Relaxed crystal structures

RaTaO3 (Pm-3m), relaxed in r2SCAN:
{"group": "Pm-3m", "cell": {"a": 4.135}, "sites": [["O", "3c", 0, 0.5, 0.5], ["Ra", "1a", 0, 0, 0], ["Ta", "1b", 0.5, 0.5, 0.5]]}

SrNbO3 (Pm-3m), relaxed in r2SCAN:
{"group": "Pm-3m", "cell": {"a": 4.038}, "sites": [["O", "3c", 0, 0.5, 0.5], ["Sr", "1a", 0, 0, 0], ["Nb", "1b", 0.5, 0.5, 0.5]]}

RaNbO3 (Pm-3m), relaxed in r2SCAN:
{"group": "Pm-3m", "cell": {"a": 4.144}, "sites": [["O", "3c", 0, 0.5, 0.5], ["Ra", "1a", 0, 0, 0], ["Nb", "1b", 0.5, 0.5, 0.5]]}

Ac3GaO (Pm-3m), relaxed in r2SCAN:
{"group": "Pm-3m", "cell": {"a": 5.241}, "sites": [["Ac", "3c", 0, 0.5, 0.5], ["Ga", "1a", 0, 0, 0], ["O", "1b", 0.5, 0.5, 0.5]]}

KWO3 (Pn-3), relaxed in r2SCAN:
{"group": "Pn-3", "origin": 1, "cell": {"a": 9.476}, "sites": [["W", "12g", 0.363, 0.5, 0], ["O", "12f", 0.3386, 0, 0], ["O", "24h", 0.9979, 0.3602, 0.2999], ["K", "4b", 0.25, 0.25, 0.25], ["K", "8e", 0.8449, 0.8449, 0.8449]]}

KWO3 (P63/mmc), relaxed in r2SCAN:
{"group": "P6_3/mmc", "cell": {"a": 5.699, "c": 13.826}, "sites": [["K", "2b", 0, 0, 0.25], ["K", "4f", "1/3", "2/3", 0.1063], ["W", "2a", 0, 0, 0], ["W", "4f", "1/3", "2/3", 0.8504], ["O", "6h", 0.5203, 0.0406, 0.25], ["O", "12k", 0.8327, 0.6654, 0.0786]]}
